Relaxed structures from a DFT study of a free-standing (-111) film of 5 cation layers cut from monoclinic (P21/c) ZrO2; with 1 × (O added as a peroxide) on each face per 44 Å² cell

They can include metastable forms, forms that only their symmetry keeps from distorting, and reference structures, such as a clean host or a free molecule. Many lattices were held, and may come from another functional. Learned potentials proposed many of the starting structures, and made any amorphous part.

A film (42 O and 20 Zr atoms), relaxed in r2SCAN+rVV10:
62
Lattice="6.7597 0 0 3.2553 6.5656 0 0 0 29.7" pbc="T T F"
O 4.431 6.294 6.991
O 8.548 4.371 7.264
O 5.552 3.536 7.725
O 0.074 0.142 7.884
Zr 3.59 4.485 8.107
O 3.37 2.384 8.249
Zr 5.312 1.654 8.493
O 7.28 6.559 8.459
Zr 2.079 0.834 8.675
Zr 7.206 4.484 8.701
O 7.357 2.286 9.198
O 5.133 5.455 9.451
O 2.366 4.626 9.754
O 5.141 1.917 10.438
O 2.37 1.148 10.794
O 6.922 4.271 10.994
Zr 7.141 2.082 11.341
O 0.169 0.036 11.475
Zr 5.4 5.653 11.575
Zr 8.879 5.03 11.752
O 4.077 4.112 11.915
Zr 3.847 2.079 12.063
O 7.367 6.439 12.349
O 1.884 2.988 12.554
O 5.819 2.203 12.92
O 5.177 6.114 13.603
O 9.117 5.29 13.986
O 3.633 1.861 14.191
Zr 7.125 6.208 14.517
O 6.927 4.168 14.638
Zr 2.127 3.285 14.775
Zr 5.623 2.599 14.927
O 7.581 1.716 15.065
Zr 3.878 6.242 15.186
O 4.115 4.023 15.511
O 5.391 0.594 15.716
O 5.827 6.334 16.1
O 1.929 3.684 16.782
O 5.863 2.898 17.148
O 3.636 6.012 17.353
Zr 3.902 3.807 17.64
O 3.67 1.773 17.781
Zr 5.627 0.855 17.95
Zr 2.347 0.234 18.126
O 7.579 5.85 18.232
Zr 7.366 3.805 18.36
O 0.824 1.616 18.707
O 5.377 4.74 18.908
O 2.607 3.965 19.265
O 5.379 1.272 19.946
O 2.615 0.438 20.25
O 7.149 3.606 20.504
Zr 7.301 1.41 20.998
Zr 5.668 5.06 21.026
Zr 2.435 4.238 21.208
O 3.72 5.9 21.234
O 4.377 3.511 21.46
Zr 4.157 1.41 21.593
O 7.673 5.752 21.815
O 2.195 2.356 21.976
O 5.96 1.52 22.436
O 6.572 6.164 22.709

A film (42 O and 20 Zr atoms), relaxed in r2SCAN+rVV10:
62
Lattice="6.7597 0 0 3.2553 6.5656 0 0 0 29.4" pbc="T T F"
O 4.443 6.286 6.998
O 8.558 4.369 7.266
O 5.564 3.528 7.725
O 0.085 0.132 7.89
Zr 3.602 4.475 8.11
O 3.38 2.372 8.236
Zr 5.323 1.646 8.494
O 7.294 6.55 8.479
Zr 2.09 0.826 8.681
Zr 7.218 4.473 8.704
O 7.368 2.277 9.199
O 5.143 5.443 9.454
O 2.379 4.604 9.758
O 5.15 1.916 10.438
O 2.38 1.14 10.796
O 6.933 4.261 10.998
Zr 7.15 2.073 11.343
O 0.177 0.027 11.469
Zr 5.409 5.644 11.576
Zr 8.889 5.021 11.753
O 4.088 4.104 11.924
Zr 3.859 2.069 12.065
O 7.375 6.43 12.349
O 1.895 2.977 12.557
O 5.829 2.188 12.922
O 5.183 6.112 13.603
O 9.126 5.28 13.985
O 3.642 1.851 14.193
Zr 7.133 6.196 14.517
O 6.934 4.157 14.626
Zr 2.136 3.273 14.771
Zr 5.627 2.595 14.933
O 7.591 1.708 15.082
Zr 3.888 6.227 15.187
O 4.116 4.014 15.52
O 5.399 0.581 15.715
O 5.836 6.313 16.101
O 1.931 3.703 16.775
O 5.862 2.89 17.136
O 3.645 5.999 17.36
Zr 3.89 3.801 17.666
O 3.661 1.771 17.758
Zr 5.638 0.852 17.926
Zr 2.354 0.231 18.126
O 7.587 5.857 18.243
Zr 7.38 3.794 18.337
O 0.836 1.616 18.684
O 5.409 4.718 18.896
O 2.575 3.966 19.294
O 5.373 1.341 19.9
O 2.607 0.445 20.257
O 7.14 3.535 20.5
O 3.619 5.886 20.841
Zr 7.328 1.446 21.026
Zr 5.705 5.019 20.987
Zr 2.271 4.246 21.277
Zr 4.176 1.426 21.498
O 4.325 3.545 21.451
O 7.53 5.693 21.843
O 2.19 2.347 22.019
O 4.23 6.101 22.18
O 5.927 1.519 22.402
